Monoclinic Mg3AsClI2 from first principles

Mg3AsClI2 was derived from Zn3AsClI2 (Pm; itself a constructed crystal) by replacing Zn by Mg.

Method
The geometry is from r2SCAN (our DFT code, 500 eV cutoff) under symmetry constraints. Single-point runs followed with the hybrid HSE06 (our DFT code). Values from PBEsol (our DFT code) follow a separate relaxation.

Computing times, on virtual CPUs of a shared AMD EPYC server
Method | k-points | One run
r2SCAN (our DFT code) | 4×7×4 | 97 s on 1 CPU
PBEsol (our DFT code) | 4×7×4 | 63 s on 1 CPU
GLLB-SC (GPAW) | 4×7×4 | not given
TM (VASP) | 4×7×4 | not given
HSE06 (our DFT code) | 2×4×2 | 71 s on 1 CPU
Hartree-Fock (our DFT code) | 2×4×2 | 2.8 min on 1 CPU
One run is the wall time to compute the 7-atom cell from scratch, at fixed geometry with those k-points, plus any analysis of its bands, orbitals and charges, which differs between methods.

Spin-orbit coupling is left out of the properties listed below, though the crystal holds I. The formation energy's elemental references include the I2 molecule.

Structure
data_Mg3AsClI2
_symmetry_space_group_name_H-M 'Pm'
_symmetry_Int_Tables_number 6
_cell_length_a 7.227
_cell_length_b 4.363
_cell_length_c 7.293
_cell_angle_alpha 90
_cell_angle_beta 90.87
_cell_angle_gamma 90
loop_
_atom_site_label
_atom_site_fract_x
_atom_site_fract_y
_atom_site_fract_z
Cl1 0.1947 0.5 0.0852
Mg1 0.017 0 0.0122
Mg2 0.7178 0 0.4753
Mg3 0.5455 0.5 0.0396
As1 0.6931 0 0.1323
I1 0.0632 0 0.6353
I2 0.5299 0.5 0.6351

Stability
At 0 K, r2SCAN finds no imaginary vibration at the zone centre.

Properties
Property | r2SCAN | HSE06 | PBEsol
Band gap (eV) | 2.13 | 2.43 | 1.52
Formation energy (eV/atom) | −1.227 | n/a | −1.045
Volume per atom (Å³) | 32.85 | n/a | 32.32
Mean static permittivity | 6.7 | n/a | 7.3

In r2SCAN the gap is direct; the valence edge is mainly As p. Hartree-Fock typically makes a semiconductor's gap 5.9 eV too wide. Hartree-Fock in our DFT code disagrees on the band gap, giving 7.98 eV. GLLB-SC in the program GPAW disagrees on the band gap, giving 3.70 eV.